Relaxed point defects in Ti2WPd (P4/mmm)

Each is one defect in a periodic cell, named by the atoms that it adds and removes. Nearby atoms may have rearranged, and its site needn't be the most stable one. Unless it was free, the lattice is the bulk crystal's, which may come from another functional.

One interstitial O atom (OPd16Ti32W16), relaxed in r2SCAN with the lattice free:
65
Lattice="-6.3884 -6.346 -6.2457 -6.3884 -6.346 6.2457 -6.3885 6.346 6.2457" pbc="T T T"
Ti -6.386 -6.313 -4.733
Pd -7.948 -7.885 -3.105
Pd -8.047 -4.771 -3.093
Ti -9.658 -6.433 -1.541
Ti -6.386 -6.341 -1.451
Ti -6.386 -3.2 -1.451
Ti -9.658 -3.109 -1.541
W -11.195 -7.985 -0.007
W -7.991 -7.929 -0.007
W -11.262 -4.771 -0.007
W -8.403 -4.771 -0.007
O -6.386 -4.771 -0.007
W -11.195 -1.556 -0.007
W -7.991 -1.612 -0.007
W -4.781 -1.612 -0.007
W -1.577 -1.556 -0.007
Ti -6.386 -6.341 1.437
Ti -6.386 -3.2 1.437
Ti -12.774 -9.574 1.513
Ti -12.774 -6.411 1.506
Ti -9.658 -6.433 1.527
Ti -12.774 -3.13 1.506
Ti -9.658 -3.108 1.527
Ti -9.567 -0.001 1.495
Ti -6.386 -0.023 1.487
Ti -3.205 -0.001 1.495
Pd -14.336 -8.002 3.141
Pd -11.213 -8.002 3.141
Pd -7.948 -7.885 3.091
Pd -14.335 -4.771 3.116
Pd -11.214 -4.771 3.116
Pd -8.047 -4.771 3.078
Pd -7.948 -1.656 3.091
Pd -4.824 -1.656 3.091
Pd -11.213 -1.539 3.141
Pd -7.946 1.575 3.115
Pd -4.826 1.575 3.115
Pd -11.113 1.575 3.153
Ti -12.774 -6.369 4.744
Ti -15.955 -6.347 4.737
Ti -9.594 -6.347 4.737
Ti -6.386 -6.313 4.719
Ti -15.955 -3.194 4.737
Ti -12.774 -3.172 4.744
Ti -9.594 -3.194 4.737
Ti -6.386 -3.228 4.719
Ti -9.502 -0.087 4.704
Ti -6.386 -0.065 4.726
Ti -9.502 3.237 4.704
Ti -6.386 3.216 4.726
W -17.558 -4.771 6.238
W -14.362 -4.771 6.238
W -11.187 -4.771 6.238
W -7.991 -4.771 6.238
W -11.17 -1.583 6.238
W -7.966 -1.639 6.238
W -10.757 1.575 6.238
W -7.899 1.575 6.238
Ti -15.955 -3.194 7.74
Ti -12.774 -3.172 7.733
Ti -9.594 -3.194 7.74
Ti -9.502 -0.087 7.772
Ti -9.502 3.238 7.772
Pd -11.213 -1.539 9.336
Pd -11.113 1.575 9.324
